Relaxed structures: amorphous SiO2/HfO2 with an oxide layer of 75% U and 25% Ac

Each slab has the added oxide between SiO2 below and HfO2 above. Learned potentials melted, quenched and relaxed it. DFT then relaxed only its middle, for up to 12 steps.

A slab (Ac2Hf24O117Si24U6), relaxed in r2SCAN:
173
Lattice="10.5 0 0 0 10.5 0 0 0 30" pbc="T T F"
O 6.755 5.609 5.125
O 3.919 6.022 5.115
O 9.316 6.219 5.132
O 10.026 8.776 5.131
O 8.464 3.611 5.299
O 1.366 6.71 5.297
O 8.96 0.891 5.514
Si 8.218 5.173 5.698
Si 10.4 7.28 5.699
O 2.693 2.35 5.812
Si 5.292 5.45 5.798
O 5.055 3.831 5.866
O 0.951 0.298 5.979
Si 9.948 10.167 5.981
Si 2.692 6.386 6.149
Si 8.991 2.382 6.218
O 4.995 1.237 6.506
Si 4.161 2.634 6.483
O 0.071 2.704 6.49
Si 1.38 1.749 6.577
O 3.12 7.67 7.043
O 5.299 9.043 7.117
O 2.547 5.173 7.242
O 5.401 6.365 7.165
O 8.339 5.241 7.317
O 10.437 7.407 7.33
O 9.418 9.768 7.48
Si 5.199 0.071 7.632
O 8.08 2.36 7.572
Si 4.609 7.704 7.7
O 3.86 3.095 8.005
O 1.715 1.569 8.14
O 6.625 0.3 8.34
Si 9.597 8.398 8.329
O 3.906 0.121 8.611
Si 3.162 4.442 8.57
O 8.208 7.57 8.599
Si 7.309 1.688 8.793
Si 8.342 5.941 8.758
Si 2.664 0.857 9.298
O 6.291 2.859 9.283
O 4.509 4.987 9.328
O 4.646 7.711 9.31
O 7.029 5.405 9.524
O 9.577 5.52 9.682
Si 5.888 4.335 9.833
O 2.115 4.509 9.823
O 10.142 8.691 9.792
O 1.744 10.128 9.799
O 8.378 1.215 9.887
O 3.32 1.527 10.614
O 10.03 3.123 10.579
Si 0.573 9.603 10.722
Si 5.077 8.192 10.787
O 5.731 9.663 10.814
Si 9.365 1.728 11.025
Si 9.651 4.653 11.063
O 10.28 0.393 11.381
Si 1.989 4.911 11.431
O 5.772 4.138 11.47
O 5.942 7.104 11.635
O 3.723 8.602 11.64
O 6.236 1.502 11.717
O 0.446 5.209 11.817
O 2.677 6.338 11.81
O 1.101 8.631 11.892
O 8.347 4.832 12.02
U 4.616 0.464 12.127
O 8.618 2.078 12.401
O 2.503 3.721 12.39
Si 2.463 7.843 12.378
O 8.223 8.442 12.625
U 6.674 3.184 12.98
O 2.953 0.206 13.088
U 7.399 6.807 13.128
O 4.573 2.262 13.445
O 5.683 9.983 13.756
Ac 8.914 0.134 13.894
O 2.5 8.12 13.946
O 0.927 1.19 14.138
O 6.496 5.035 14.071
U 2.534 2.611 14.207
O 7.211 2.29 14.493
O 8.66 6.572 14.492
O 5.86 7.518 14.757
Hf 1.812 9.85 14.77
O 1.354 3.734 14.949
Si 6.039 9.127 15.118
O 10.466 9.287 15.086
O 3.997 4.484 15.191
O 7.614 9.333 15.464
O 3.024 1.048 15.707
U 5.317 5.471 16.09
O 5.21 9.648 16.395
Ac 9.248 7.802 16.65
O 2.304 9.185 16.6
O 0.884 6.292 16.714
O 5.909 3.699 17.003
O 3.91 6.632 17.049
Hf 3.775 0.132 17.318
O 6.704 6.344 17.26
O 10.47 3.599 17.432
Si 0.478 5.094 17.764
Hf 2.262 7.465 17.79
O 0.06 0.798 18.484
O 9.726 5.763 18.562
O 8.367 8.986 18.575
O 5.218 1.124 18.656
O 1.858 5.093 18.688
O 0.584 8.39 18.737
O 3.281 9.107 18.721
O 2.7 1.172 18.791
O 7.764 1.745 18.828
Hf 9.683 2.413 18.83
Hf 6.193 3.088 18.895
O 4.813 4.917 19.041
O 5.804 8.406 19.201
Hf 6.374 6.44 19.339
Hf 6.957 10.209 19.327
Hf 1.392 10.141 19.41
O 7.465 4.52 19.531
O 2.826 6.998 19.962
Hf 3.933 1.347 20.442
U 3.209 5.073 20.373
Hf 9.347 8.52 20.396
O 10.154 3.413 20.476
Hf 9.202 5.251 20.483
O 7.927 6.898 20.468
Hf 4.202 8.6 20.489
O 2.746 3.273 20.614
O 5.317 2.925 20.757
O 5.091 6.637 20.941
O 7.96 9.925 20.878
O 0.157 9.981 20.931
O 2.821 10.176 20.924
O 5.346 10.307 20.872
O 10.491 6.72 20.984
O 4.079 1.439 22.575
O 9.329 1.444 22.573
O 4.082 4.939 22.575
O 9.332 4.945 22.574
O 4.084 8.445 22.578
O 9.336 8.437 22.576
O 1.353 1.438 22.768
O 6.603 1.44 22.772
O 1.357 4.939 22.771
O 6.607 4.941 22.769
O 1.362 8.438 22.769
O 6.609 8.438 22.771
Hf 0.239 3.189 23.056
Hf 5.489 3.19 23.059
Hf 0.241 6.69 23.059
Hf 5.493 6.689 23.06
Hf 0.242 10.187 23.055
Hf 5.49 10.188 23.06
Hf 2.825 1.438 24.158
Hf 8.074 1.44 24.157
Hf 2.825 4.937 24.159
Hf 8.076 4.94 24.159
Hf 2.828 8.438 24.16
Hf 8.079 8.438 24.159
O 4.116 3.189 24.527
O 9.366 3.192 24.525
O 4.119 6.687 24.529
O 9.37 6.689 24.531
O 4.119 10.19 24.533
O 9.368 10.191 24.523
O 1.676 3.187 24.585
O 6.926 3.191 24.586
O 1.678 6.689 24.589
O 6.929 6.689 24.588
O 1.677 10.187 24.585
O 6.928 10.188 24.586

A slab (Ac2Hf24O117Si24U6), relaxed in r2SCAN:
173
Lattice="10.5 0 0 0 10.5 0 0 0 31" pbc="T T F"
O 10.09 9.16 5.402
O 9.346 1.275 5.486
O 10.116 6.56 5.471
O 9.196 4.045 5.617
O 2.081 8.043 5.711
Si 0.441 7.893 5.983
O 7.469 5.895 6.152
Si 9.2 10.285 6.178
Si 9.087 5.543 6.263
O 4.703 9.292 6.301
O 7.614 9.796 6.274
Si 9.341 2.633 6.407
O 5.853 1.203 6.468
O 4.55 5.86 6.458
Si 3.198 8.731 6.783
Si 6.062 10.117 6.813
O 5.995 3.833 6.929
Si 6.083 5.442 6.925
O 0.166 2.857 7.309
Si 6.465 2.39 7.411
O 8.076 2.392 7.386
O 2.293 9.936 7.378
O 0.282 7.858 7.625
O 10.027 10.475 7.583
O 1.754 5.787 7.726
Si 3.392 6.002 7.66
O 9.614 5.577 7.839
O 3.493 7.612 7.936
Si 1.002 10.329 8.277
O 6.267 6.156 8.368
Si 0.398 6.431 8.435
O 6.15 9.936 8.43
O 3.85 4.76 8.629
O 1.461 1.271 8.858
O 6.029 2.026 8.929
Si 0.568 2.601 8.851
O 8.21 7.908 9.415
O 1.486 3.868 9.453
Si 6.173 0.547 9.614
O 0.383 9.439 9.582
Si 6.874 6.935 9.678
O 9.844 2.453 9.901
Si 2.948 4.452 9.963
O 0.101 6.883 9.951
Si 9.743 8.316 10.069
O 5.431 7.538 10.219
O 7.501 0.344 10.506
O 4.869 0.247 10.578
O 3.074 5.954 10.664
O 7.326 5.934 10.89
O 3.506 3.331 11.001
Si 4.276 6.936 11.242
Si 10.16 2.332 11.489
O 9.314 8.778 11.575
O 1.236 2.221 11.71
O 3.662 8.284 11.913
O 9.581 0.943 12.122
Si 2.688 2.665 12.253
O 9.463 3.539 12.28
O 5.105 6.024 12.314
Si 6.68 5.676 12.369
O 6.593 8.923 12.401
U 4.666 10.078 12.474
U 8.061 10.202 12.457
O 6.946 4.128 12.783
O 6.362 0.77 12.891
O 3.368 1.347 12.932
O 2.45 3.838 13.35
Si 8.32 3.574 13.445
O 7.418 6.556 13.526
O 9.894 7.199 14.131
O 8.196 2.187 14.211
O 4.466 9.725 14.299
O 8.879 4.66 14.566
Si 8.635 6.277 14.555
O 1.274 9.608 14.556
O 9.015 9.943 14.836
Si 2.178 3.605 14.932
O 1.139 2.363 15.154
U 10.371 8.702 15.549
Ac 2.878 0.625 15.64
O 3.594 3.045 15.57
O 5.254 5.319 15.619
O 1.729 4.938 15.707
O 8.377 6.767 16.088
Ac 9.446 1.854 16.165
O 1.09 7.552 16.405
U 4.662 4.407 17.039
O 0.67 10.421 17.009
O 3.334 6.303 17.5
O 10.192 5.115 17.735
U 1.521 5.742 17.675
O 6.648 4.683 17.893
O 5.07 2.645 18.046
Hf 8.173 6.189 18.002
O 0.24 2.557 18.138
O 2.795 3.921 18.051
O 2.677 1.135 18.266
O 8.223 2.359 18.429
O 6.814 7.548 18.432
Si 1.534 10.453 18.43
O 9.583 7.51 18.647
O 2.312 9.064 18.661
Hf 6.555 3.227 19.525
O 0.481 0.395 19.604
Hf 3.325 2.628 19.601
O 1.766 6.318 19.706
U 9.861 2.704 19.784
O 8.286 4.661 19.808
O 4.676 4.316 19.903
Hf 6.39 8.421 20.1
O 4.628 9.529 20.07
O 8.126 9.704 20.083
O 1.214 3.621 20.223
Hf 2.977 8.077 20.395
O 5.152 1.869 20.474
Hf 9.651 8.219 20.467
O 4.923 7.076 20.603
O 1.078 8.715 20.842
O 7.796 2.201 20.864
O 2.708 1.312 21.1
O 7.748 7.296 21.12
O 10.107 6.563 21.499
Hf 1.125 0.094 21.61
Hf 4.535 0.313 21.586
O 10.065 1.518 21.583
Hf 1.262 5.309 21.555
Hf 4.531 5.389 21.631
Hf 8.205 0.417 21.69
Hf 8.33 5.444 21.687
O 2.812 6.646 21.9
O 6.432 4.566 22.034
O 2.967 4.134 22.116
O 9.908 4.192 22.121
O 2.998 9.491 22.122
O 6.39 9.876 22.065
O 9.739 9.586 22.171
O 1.155 0.215 23.776
O 4.667 0.209 23.781
O 8.167 0.214 23.778
O 1.15 5.462 23.773
O 4.666 5.459 23.775
O 8.155 5.465 23.776
O 1.156 2.939 23.967
O 4.659 2.933 23.965
O 8.156 2.938 23.969
O 1.161 8.189 23.963
O 4.664 8.186 23.968
O 8.162 8.187 23.973
Hf 2.907 4.052 24.254
Hf 6.407 4.056 24.259
Hf 9.905 4.057 24.257
Hf 2.912 9.305 24.26
Hf 6.415 9.305 24.262
Hf 9.912 9.309 24.26
Hf 1.156 1.472 25.358
Hf 4.66 1.471 25.36
Hf 8.159 1.471 25.36
Hf 1.158 6.722 25.353
Hf 4.661 6.719 25.357
Hf 8.161 6.719 25.361
O 2.909 0.18 25.727
O 6.415 0.181 25.731
O 9.912 0.181 25.734
O 2.908 5.429 25.719
O 6.41 5.429 25.733
O 9.905 5.431 25.729
O 2.908 2.621 25.785
O 6.405 2.622 25.788
O 9.906 2.623 25.787
O 2.909 7.869 25.785
O 6.409 7.871 25.79
O 9.914 7.872 25.787

A slab (Ac2Hf24O117Si24U6), relaxed in r2SCAN:
173
Lattice="10.5 0 0 0 10.5 0 0 0 30" pbc="T T F"
O 8.869 8.301 5.093
O 10.175 5.834 5.214
O 6.502 7.397 5.34
O 6.655 10.052 5.343
O 0.759 0.532 5.35
O 0.396 3.266 5.395
O 6.299 2.237 5.479
O 8.28 4 5.494
O 0.887 8.255 5.654
Si 7.415 8.677 5.737
Si 10.03 7.358 5.78
Si 9.808 4.388 5.888
O 5.803 4.938 5.892
Si 6.811 3.659 6.085
Si 0.844 1.93 6.2
Si 6.358 0.833 6.324
Si 0.954 9.727 6.336
Si 6.037 6.415 6.535
O 2.39 1.992 6.763
O 4.859 0.7 7.04
O 2.43 9.941 7.004
O 7.738 0.859 7.222
O 4.779 7.23 7.177
O 9.678 7.114 7.344
O 10.222 1.77 7.4
O 7.6 8.695 7.379
O 10.159 9.803 7.358
Si 3.263 0.778 7.474
O 9.866 4.404 7.503
O 6.827 3.411 7.682
O 7.197 6.24 7.694
Si 9.21 0.554 7.869
Si 8.287 7.394 8.112
O 2.878 5.903 8.244
O 4.265 3.652 8.501
Si 3.914 7.117 8.52
Si 5.813 3.335 8.946
O 1.567 3.872 8.879
Si 10.462 4.1 8.975
O 3.185 0.967 9.056
Si 3.011 4.516 9.054
O 3.085 8.317 9.222
O 8.99 0.113 9.422
O 6.009 1.796 9.388
O 5.014 6.659 9.648
O 8.332 7.912 9.627
O 10.112 2.753 9.873
O 9.978 5.295 9.991
O 6.074 4.342 10.211
Si 8.309 9.411 10.305
Si 3.054 0.855 10.65
O 3.47 4.807 10.596
O 6.792 9.975 10.585
Si 6.079 0.929 10.738
Si 4.992 5.46 10.741
Si 2.429 8.446 10.725
O 0.886 7.981 10.776
O 2.028 2.038 11.129
O 2.344 10.008 11.085
Si 0.467 2.504 11.244
O 4.554 0.814 11.277
Si 9.927 5.146 11.636
O 6.979 1.841 11.745
O 9.118 9.108 11.667
O 3.297 7.684 11.826
O 0.686 4.041 11.92
Si 10.403 8.168 12.081
O 10.101 1.597 12.246
O 8.67 4.291 12.194
O 5.18 5.989 12.248
O 9.996 6.586 12.359
O 4.047 2.825 12.97
Si 3.919 6.766 13.024
U 8.262 2.433 13.178
O 0.596 8.926 13.315
O 2.85 5.59 13.395
U 2.504 3.557 13.718
O 1.946 1.264 14.04
O 7.121 1.05 14.29
O 6.651 3.498 14.318
O 4.297 7.596 14.322
O 9.294 2.686 14.686
U 0.686 0.03 14.847
U 5.404 2.059 14.891
O 1.217 3.902 14.932
O 4.041 3.68 15.295
O 4.636 0.414 15.426
O 9.737 9.678 15.616
O 2.331 9.306 15.721
U 4.131 8.749 16.238
O 5.951 8.376 16.429
O 0.795 1.215 16.476
Ac 8.036 4.265 16.636
O 9.314 6.262 16.637
O 6.002 2.52 16.878
O 2.33 4.781 17.308
O 3.52 2.327 17.446
Hf 4.279 4.254 17.351
Hf 1.511 2.764 17.539
O 5.944 5.394 17.453
Hf 0.591 6.044 17.515
O 10.278 3.853 17.566
Ac 8.263 8.408 17.563
O 3.334 7.611 17.692
O 0.221 7.938 18.076
O 4.46 9.882 18.234
O 7.081 0.196 18.451
Hf 5.254 1.228 18.475
O 7.992 4.305 19.036
O 4.731 3.985 19.273
O 0.5 5.489 19.344
O 1.885 10.097 19.288
O 1.158 2.569 19.438
Hf 6.284 5.456 19.611
O 7.729 6.884 19.711
Hf 3.779 8.489 19.683
O 3.773 1.565 19.823
Hf 9.777 3.679 19.757
O 8.947 9.212 19.801
O 5.08 7.112 19.909
Hf 0.477 8.728 19.947
O 9.132 1.878 20.164
O 2.144 7.479 20.249
Hf 7.776 0.504 20.309
O 6.154 1.745 20.29
U 2.062 0.924 20.859
Hf 4.695 3.078 21.125
Hf 1.479 5.769 21.127
O 10.236 7.407 21.313
Hf 8.3 7.834 21.308
O 6.284 4.457 21.361
O 3.133 4.692 21.427
O 3.324 9.765 21.377
O 0.295 10.204 21.362
O 10.364 4.49 21.503
O 7.027 9.48 21.479
O 3.032 2.194 21.984
O 1.471 0.77 23.141
O 4.975 0.766 23.14
O 8.479 0.769 23.145
O 4.977 6.016 23.15
O 8.482 6.018 23.149
O 1.475 6.021 23.153
O 1.478 3.494 23.349
O 4.974 3.489 23.338
O 8.479 3.492 23.344
O 1.479 8.741 23.341
O 4.98 8.739 23.335
O 8.483 8.741 23.338
Hf 3.227 4.608 23.636
Hf 6.727 4.607 23.63
Hf 10.229 4.61 23.637
Hf 3.229 9.856 23.62
Hf 6.731 9.857 23.624
Hf 10.23 9.86 23.627
Hf 1.476 2.018 24.731
Hf 4.975 2.018 24.726
Hf 8.477 2.021 24.731
Hf 1.479 7.274 24.736
Hf 4.98 7.272 24.73
Hf 8.482 7.272 24.731
O 3.225 0.725 25.092
O 6.726 0.725 25.097
O 10.227 0.728 25.101
O 3.229 5.979 25.107
O 6.732 5.977 25.101
O 10.228 5.98 25.111
O 3.229 3.167 25.163
O 6.723 3.167 25.154
O 10.226 3.169 25.163
O 3.232 8.422 25.154
O 6.73 8.419 25.152
O 10.23 8.424 25.159

A slab (Ac2Hf24O117Si24U6), relaxed in r2SCAN:
173
Lattice="10.5 0 0 0 10.5 0 0 0 30" pbc="T T F"
O 4.819 0.511 5.098
O 5.513 8.206 5.25
O 2.461 5.691 5.262
O 10.147 10.12 5.338
O 2.208 0.648 5.426
O 5.112 5.533 5.439
O 7.657 6.452 5.403
O 1.726 8.403 5.365
O 7.354 10.024 5.366
O 3.628 3.132 5.452
O 10.402 6.494 5.632
Si 5.764 9.775 5.693
Si 3.611 1.467 5.775
Si 6.106 6.777 5.842
Si 1.202 9.896 5.845
Si 3.704 4.766 5.865
Si 1.471 6.856 5.899
Si 8.765 9.824 6.183
Si 8.962 6.721 6.374
O 8.879 8.307 6.779
O 5.441 9.821 7.3
O 8.666 0.412 7.372
O 3.866 1.414 7.375
O 6.324 6.992 7.447
O 1.096 9.805 7.449
O 8.414 3.063 7.52
O 3.632 4.993 7.485
O 1.766 6.825 7.509
O 8.94 5.704 7.653
Si 5.03 0.634 8.192
O 6.371 1.542 8.242
Si 7.987 1.631 8.169
Si 3.048 6.274 8.33
Si 8.961 4.293 8.45
O 4.09 7.516 8.528
Si 5.567 7.989 8.451
O 1.007 1.576 8.716
O 0.04 3.918 8.811
Si 0.978 10.467 8.935
O 10.187 9.794 9.606
O 4.688 0.317 9.666
O 8.507 1.456 9.675
Si 0.869 2.859 9.722
O 7.94 4.23 9.722
O 6.183 8.576 9.728
O 2.794 5.896 9.857
O 2.219 10.184 9.917
O 2.228 3.491 10.304
O 5.855 2.577 10.696
Si 5.263 1.123 11.004
O 0.072 2.355 11.021
Si 7.131 3.596 11.041
O 8.233 8.664 11.012
Si 2.324 4.933 11.124
Si 9.72 9.301 11.107
Si 9.154 1.617 11.173
Si 6.715 9.002 11.267
Si 2.857 10.235 11.393
O 6.416 0.09 11.489
O 3.765 8.908 11.486
O 0.895 5.422 11.644
O 0.165 8.152 11.621
O 3.843 1.047 11.79
O 9.427 0.212 11.9
O 8.151 2.635 11.908
O 6.664 4.776 11.941
O 3.402 4.85 12.345
O 5.986 8.199 12.451
O 1.796 10.294 12.595
Hf 10.368 6.599 12.908
Si 4.428 8.467 12.914
O 8.283 6.663 12.991
O 3.699 7.166 13.44
Si 3.881 5.574 13.758
O 9.694 4.783 13.925
U 7.523 5.178 13.975
O 4.253 9.648 14.008
O 9.658 8.597 14.054
O 1.398 3.026 14.193
O 5.42 5.458 14.184
O 1.176 6.931 14.279
U 2.486 0.382 14.497
O 0.563 0.721 14.691
O 7.298 3.568 14.788
O 3.072 5.205 15.116
U 10.379 3.117 15.285
O 1.697 9.196 15.55
O 8.979 1.532 15.635
U 9.934 9.49 15.642
O 3.498 1.258 15.785
O 7.834 6.318 15.909
O 7.868 9.655 16.023
U 1.93 6.81 16.16
O 0.652 5.391 16.335
O 3.605 7.532 16.524
O 1.071 2.606 16.843
O 9.316 3.923 16.928
O 10.303 7.658 16.911
Ac 6.129 8.104 16.896
Hf 7.91 0.922 17.249
Ac 4.157 3.262 17.413
Hf 9.176 6.056 17.364
O 10.168 10.265 17.414
O 6.088 1.514 17.548
O 5.493 5.499 17.769
O 7.711 7.173 18.55
O 9.066 1.849 18.615
Hf 0.179 3.204 18.595
O 7.416 9.959 18.64
O 2.178 4.263 18.691
O 10.138 5.168 18.976
O 2.085 8.643 18.959
O 4.005 1.61 19.094
O 5.028 8.87 19.05
O 1.208 1.376 19.241
Hf 0.656 9.977 19.259
Hf 5.716 0.444 19.538
U 5.99 5.755 19.678
O 4.693 4.179 20.001
O 7.679 4.834 20.022
O 6.787 2.028 20.326
O 4.017 6.659 20.333
Hf 7.998 8.554 20.311
Hf 3.471 8.636 20.389
O 9.501 10.05 20.361
Hf 2.774 4.968 20.465
Hf 2.769 1.4 20.606
Hf 8.612 1.499 20.607
O 9.795 3.155 20.702
O 9.363 7.198 20.715
Hf 9.695 5.315 20.925
O 4.261 10.438 20.925
O 1.749 10.128 21.04
O 1.989 3.197 21.143
O 1.289 6.185 21.055
O 6.672 7.047 21.105
O 6.94 10.109 21.128
O 2.925 1.439 22.71
O 8.178 1.44 22.727
O 2.921 4.938 22.709
O 8.173 4.943 22.727
O 8.182 8.449 22.728
O 2.927 8.452 22.711
O 0.396 1.44 22.914
O 5.652 1.442 22.92
O 0.393 4.939 22.91
O 5.647 4.944 22.913
O 0.399 8.441 22.915
O 5.653 8.444 22.919
Hf 1.509 3.19 23.193
Hf 6.763 3.192 23.209
Hf 1.508 6.69 23.192
Hf 6.762 6.693 23.21
Hf 1.513 10.192 23.196
Hf 6.767 10.193 23.213
Hf 4.172 1.441 24.3
Hf 9.43 1.437 24.31
Hf 4.171 4.941 24.298
Hf 9.427 4.938 24.309
Hf 4.175 8.445 24.298
Hf 9.432 8.44 24.311
O 0.075 3.188 24.728
O 2.878 3.193 24.667
O 5.318 3.194 24.728
O 8.132 3.191 24.683
O 0.075 6.686 24.726
O 2.879 6.694 24.661
O 5.317 6.692 24.729
O 8.133 6.692 24.684
O 0.079 10.189 24.731
O 2.882 10.196 24.671
O 5.322 10.192 24.732
O 8.136 10.192 24.689

A slab (Ac2Hf24O117Si24U6), relaxed in r2SCAN:
173
Lattice="10.5 0 0 0 10.5 0 0 0 30" pbc="T T F"
O 3.666 2.724 5.141
O 3.032 5.545 5.064
O 1.016 7.548 5.099
O 10.329 9.98 5.29
O 8.821 7.913 5.365
O 4.324 0.111 5.526
O 6.169 8.656 5.489
O 1.853 0.997 5.672
O 6.963 6.157 5.729
Si 2.386 6.914 5.746
O 3.54 8.05 5.727
O 9.912 2.078 5.785
Si 3.625 4.202 5.83
Si 10.304 8.427 5.768
Si 3.38 1.358 5.993
Si 7.364 7.682 6.033
Si 0.332 0.782 6.108
Si 4.714 9.126 6.07
O 7.902 3.769 6.218
O 5.187 4.408 6.198
O 10.488 4.592 6.509
Si 6.7 4.818 6.575
Si 9.413 3.357 6.653
O 2.556 3.998 7.054
O 1.871 6.428 7.23
O 10.494 8.426 7.398
Si 1.29 4.928 7.466
O 3.558 1.579 7.599
O 7.48 7.823 7.632
O 0.295 0.471 7.711
O 4.841 9.188 7.672
O 9.469 2.91 8.214
O 6.757 5.049 8.186
Si 10.331 9.633 8.487
O 4.723 3.605 8.814
O 8.787 9.694 8.94
Si 4.082 2.095 9.032
O 0.942 4.497 8.987
Si 7.668 8.525 9.077
Si 5.012 9.825 9.155
O 5.222 0.921 9.292
Si 9.974 3.933 9.384
Si 6.102 4.235 9.435
O 9.095 5.28 9.572
O 6.346 9.152 9.715
O 0.795 9.393 9.735
O 7.117 3.146 10.158
O 8.079 7.496 10.225
O 3.79 9.384 10.157
O 3.087 2.062 10.273
O 5.732 5.29 10.594
Si 9.118 6.405 10.725
O 9.766 3.18 10.784
O 0.1 7.061 10.832
Si 0.491 8.593 11.105
O 3.795 6.925 11.223
Si 8.256 2.73 11.263
O 8.459 1.137 11.464
Si 3.493 8.483 11.478
Si 4.813 5.801 11.801
O 1.902 8.674 11.877
O 9.802 9.35 11.88
O 8.703 5.902 12.193
Si 9.59 0.377 12.376
Ac 2.908 1.186 12.403
O 0.487 1.117 12.63
O 4.05 4.622 12.594
O 7.964 3.465 12.699
O 4.088 9.156 12.801
O 5.806 6.592 12.858
Si 8.758 4.771 13.353
O 2.035 3.18 13.83
O 8.934 0.356 13.856
O 10.155 4.336 13.919
O 4.441 2.282 14.352
O 2.735 6.527 14.489
O 7.599 8.568 14.475
U 3.402 4.225 14.626
O 6.508 0.51 14.714
O 7.947 5.39 14.679
O 0.898 8.685 14.656
U 6.38 6.846 14.775
U 2.931 8.424 14.787
Si 7.84 10.129 14.855
O 3.248 10.351 15.001
Ac 10.354 2.335 15.119
O 4.985 5.084 15.232
O 4.88 8.087 15.395
U 4.937 1.167 15.997
O 0.909 0.384 16.24
O 8.717 10.27 16.223
O 2.813 3.236 16.412
O 6.819 6.678 16.6
U 0.09 9.221 16.554
O 5.868 2.682 16.839
O 9.213 3.629 16.842
O 2.131 8.388 16.927
O 9.55 7.55 17.018
O 5.621 10.396 17.082
Hf 8.512 5.506 17.196
O 4.066 1.676 18.505
O 1.527 4.705 18.468
O 0.586 2.127 18.599
O 7.367 4.387 18.583
O 0.138 9.787 18.613
U 2.505 3.083 18.695
O 9.691 5.258 18.728
O 4.299 6.929 18.723
O 7.696 1.828 18.775
O 4.283 4.217 18.773
O 7.687 6.932 18.831
Hf 5.926 2.882 18.931
Hf 9.288 3.043 18.931
O 4.203 9.408 18.9
O 7.645 9.417 18.937
Hf 2.62 8.064 19.034
O 0.703 7.351 19.12
Hf 5.943 8.177 19.207
Hf 9.324 8.113 19.331
Hf 4.092 0.309 20.294
Hf 0.595 0.415 20.294
Hf 7.659 0.376 20.3
O 2.369 1.458 20.338
Hf 4.259 5.56 20.322
Hf 0.667 5.659 20.275
O 5.819 1.416 20.383
Hf 7.721 5.519 20.355
O 9.43 1.484 20.461
O 2.537 6.641 20.537
O 5.963 6.716 20.626
O 2.298 9.42 20.636
O 2.401 4.111 20.715
O 5.968 4.13 20.728
O 9.341 4.076 20.753
O 9.376 6.735 20.817
O 5.888 9.421 20.799
O 9.431 9.479 20.825
O 0.644 0.046 22.421
O 4.152 0.048 22.416
O 7.654 0.043 22.425
O 0.641 5.294 22.421
O 4.15 5.293 22.418
O 7.646 5.293 22.421
O 0.645 2.769 22.61
O 4.148 2.772 22.61
O 7.645 2.765 22.61
O 0.649 8.022 22.613
O 4.153 8.024 22.601
O 7.655 8.018 22.613
Hf 2.395 3.89 22.903
Hf 5.899 3.89 22.904
Hf 9.394 3.888 22.903
Hf 2.402 9.141 22.899
Hf 5.905 9.141 22.899
Hf 9.402 9.142 22.91
Hf 0.647 1.305 24.002
Hf 4.149 1.306 24
Hf 7.647 1.304 24.006
Hf 0.646 6.555 24.002
Hf 4.149 6.558 23.994
Hf 7.648 6.553 24.003
O 2.403 0.017 24.367
O 5.899 0.018 24.369
O 9.402 0.016 24.382
O 2.396 2.458 24.43
O 5.897 2.459 24.434
O 9.396 2.457 24.431
O 2.397 5.269 24.367
O 5.899 5.268 24.373
O 9.396 5.264 24.373
O 2.402 7.708 24.424
O 5.897 7.709 24.425
O 9.399 7.706 24.438
